Relaxed surfaces of ZnMgTe2 (I-42d)

Miller indices refer to the conventional cell with roughly a = 6.3 Å, c = 12.4 Å. A slab's termination, or an adsorbate's site, needn't be the most stable one. Unless it was free, the lattice is the bulk crystal's, which may come from another functional.

A (110) slab (6 Mg, 12 Te and 6 Zn atoms), relaxed in r2SCAN+rVV10:
24
Lattice="7.6375 0 0 -2.4588 7.2309 0 0 0 25.6031" pbc="T T F"
Te 0.057 2.781 6.966
Te 2.504 6.281 7.114
Mg 7.362 0.197 7.775
Zn 2.256 3.806 7.806
Mg -1.132 3.563 9.334
Zn 1.467 7.162 9.35
Te 3.888 2.597 9.417
Te -1.045 6.326 9.622
Te 2.748 6.352 11.561
Te 0.054 2.604 11.704
Mg 2.675 3.569 11.74
Zn -2.377 7.181 11.761
Zn -1.148 3.566 13.842
Te -1.176 6.219 13.899
Mg 1.446 7.184 13.863
Te 3.977 2.736 14.042
Te 0.185 2.711 15.981
Te 2.659 6.212 16.186
Zn 2.696 3.546 16.253
Mg -2.362 7.179 16.269
Zn 3.485 0.191 17.797
Mg 6.133 3.813 17.829
Te 3.734 2.665 18.489
Te -1.172 6.396 18.637

A (102) slab (10 Mg, 20 Te and 10 Zn atoms), relaxed in r2SCAN+rVV10:
40
Lattice="6.2891 0 0 0 17.6758 0 0 0 23.3215" pbc="T T F"
Te 1.407 0.01 7.041
Te 1.575 4.568 6.993
Te 1.666 8.85 7.053
Te 1.497 13.128 7.131
Mg 2.799 2.246 7.721
Mg 2.798 15.449 7.727
Zn 2.789 6.672 7.823
Zn 2.8 11.023 7.83
Mg 0.148 4.436 9.361
Mg 0.141 8.844 9.37
Te 4.836 11.125 9.415
Zn 0.144 13.257 9.372
Te 4.949 15.464 9.426
Zn 0.17 17.664 9.353
Te 4.869 2.127 9.506
Te 4.737 6.638 9.519
Te 1.661 0.055 11.573
Zn 3.262 2.183 11.61
Mg 3.259 15.438 11.635
Te 1.777 4.391 11.661
Zn 3.262 6.599 11.711
Te 1.661 8.727 11.749
Mg 3.259 11.019 11.686
Te 1.541 13.229 11.661
Te 4.737 2.143 13.803
Te 4.869 6.655 13.816
Te 4.949 10.993 13.896
Zn 0.144 13.2 13.949
Te 4.836 15.332 13.907
Mg 0.148 4.345 13.96
Zn 0.17 8.793 13.969
Mg 0.141 17.613 13.952
Zn 2.789 2.109 15.498
Zn 2.8 15.435 15.491
Mg 2.799 6.536 15.6
Mg 2.798 11.009 15.595
Te 1.497 13.33 16.19
Te 1.575 4.214 16.328
Te 1.407 8.771 16.281
Te 1.666 17.607 16.269

A (100) slab (8 Mg, 16 Te and 8 Zn atoms), relaxed in r2SCAN+rVV10:
32
Lattice="6.2891 0 0 0 12.4186 0 0 0 26.8982" pbc="T T F"
Te 1.416 1.414 8.519
Zn 3.106 3.182 8.515
Te 4.804 4.942 8.647
Te 1.358 7.547 8.742
Te 4.923 10.954 8.662
Mg 3.149 9.263 9.7
Mg 3.225 0.091 10.22
Mg 0.022 3.153 10.222
Zn 3.046 6.172 10.233
Zn 6.279 9.29 10.18
Te 4.63 7.793 11.795
Te 1.534 10.834 11.819
Te 1.742 4.593 11.907
Te 4.757 1.622 11.978
Mg 6.285 6.159 13.349
Zn 0.03 0.042 13.386
Zn 3.174 3.063 13.512
Mg 3.14 9.364 13.549
Te 1.613 1.483 14.92
Te 4.886 10.93 14.991
Te 4.678 4.689 15.079
Te 1.485 7.73 15.103
Mg 0.08 3.014 16.679
Zn 3.134 6.234 16.718
Zn 6.191 9.352 16.665
Mg 3.166 12.37 16.676
Mg 0.005 6.26 17.198
Te 1.779 4.57 18.237
Te 4.503 7.976 18.156
Te 1.659 10.581 18.251
Te 4.561 1.691 18.379
Zn 6.251 12.341 18.383

A (103) slab (12 Mg, 24 Te and 12 Zn atoms), relaxed in r2SCAN+rVV10 with the first 18 atoms held:
48
Lattice="11.7234 0 0 3.3738 12.1173 0 0 0 24.6932" pbc="T T F"
Mg 12.439 3.065 10.618
Mg 14.126 9.123 10.618
Te 3.256 4.111 11.05
Te 4.943 10.17 11.05
Mg 4.891 1.902 11.482
Mg 6.578 7.961 11.482
Te 7.494 2.81 11.85
Te 9.181 8.868 11.85
Zn 9.065 0.74 12.347
Zn 10.752 6.799 12.347
Te 11.543 1.561 12.779
Te 13.23 7.619 12.779
Zn 3.204 5.636 13.211
Zn 4.891 11.695 13.211
Te 3.932 0.537 13.708
Te 5.619 6.596 13.708
Mg 7.379 4.474 14.075
Mg 9.065 10.533 14.075
Te 10.163 9.296 7.321
Te 8.217 2.516 7.452
Mg 10.637 12.069 7.916
Te 1.008 1.679 8.225
Te 2.586 7.644 8.287
Mg 11.62 7.272 8.554
Mg 10.152 1.135 8.707
Te 6.648 6.343 9.181
Te 4.814 0.252 9.266
Zn 4.139 5.937 9.403
Zn 5.648 11.94 9.356
Zn 8.057 4.153 9.595
Zn 9.444 10.079 9.639
Te 10.605 5.199 10.158
Te 12.336 11.27 10.25
Te 9.877 5.605 14.487
Te 11.717 11.551 14.549
Mg 11.673 3.554 15.035
Zn 4.189 2.636 15.222
Mg 13.304 9.002 15.184
Zn 6.228 8.507 15.285
Te 4.175 10.186 15.299
Mg 10.966 0.25 15.447
Te 2.485 4.495 15.467
Zn 8.311 1.623 16.107
Zn 10.255 7.584 16.207
Te 6.395 3.232 16.379
Te 8.303 9.298 16.435
Te 10.57 2.186 17.207
Te 12.356 8.014 17.445
